Relaxed crystal structures

Na3Ni2SbO6 (Fddd), relaxed in r2SCAN:
{"group": "Fddd", "origin": 2, "cell": {"a": 6.352, "b": 8.779, "c": 18.317}, "sites": [["Sb", "8a", 0.125, 0.125, 0.125], ["Ni", "16g", 0.125, 0.125, 0.2932], ["Na", "16g", 0.125, 0.125, 0.4654], ["Na", "8b", 0.125, 0.125, 0.625], ["O", "16f", 0.125, 0.3526, 0.125], ["O", "32h", 0.3414, 0.1095, 0.2048]]}

NaMnO2 (I41/amd), relaxed in r2SCAN:
{"group": "I4_1/amd", "origin": 2, "cell": {"a": 5.932, "c": 9.603}, "sites": [["Na", "8c", 0, 0, 0], ["Mn", "8d", 0, 0, 0.5], ["O", "16h", 0, 0.4605, 0.2517]]}

NaMnO2 (I41/amd), relaxed in HSE06:
{"group": "I4_1/amd", "origin": 2, "cell": {"a": 5.927, "c": 9.675}, "sites": [["Na", "8c", 0, 0, 0], ["Mn", "8d", 0, 0, 0.5], ["O", "16h", 0, 0.4597, 0.2524]]}

NaMnO2 (I41/a), relaxed in r2SCAN:
{"group": "I4_1/a", "origin": 2, "cell": {"a": 6.353, "c": 8.337}, "sites": [["Na", "8c", 0, 0, 0], ["Mn", "8d", 0, 0, 0.5], ["O", "16f", 0.0309, 0.5257, 0.272]]}

NaMnO2 (Cmmm), relaxed in r2SCAN:
{"group": "Cmmm", "cell": {"a": 5.928, "b": 9.585, "c": 5.938}, "sites": [["Mn", "4k", 0, 0, 0.2524], ["Mn", "4e", 0.25, 0.25, 0], ["Na", "4l", 0, 0.5, 0.252], ["Na", "4f", 0.25, 0.25, 0.5], ["O", "4g", 0.213, 0, 0], ["O", "4h", 0.2085, 0, 0.5], ["O", "8n", 0, 0.2477, 0.2098]]}

Na3TcO4 (Pmn21), relaxed in r2SCAN:
{"group": "Pmn2_1", "cell": {"a": 7.625, "b": 6.439, "c": 4.651}, "sites": [["Na", "4b", 0.2402, 0.3296, 0.986], ["Na", "2a", 0.5, 0.8284, 0.987], ["Tc", "2a", 0, 0.8293, 0.0254], ["O", "4b", 0.2065, 0.6879, 0.9768], ["O", "2a", 0, 0.112, 0.9787], ["O", "2a", 0, 0.8255, 0.4292]]}
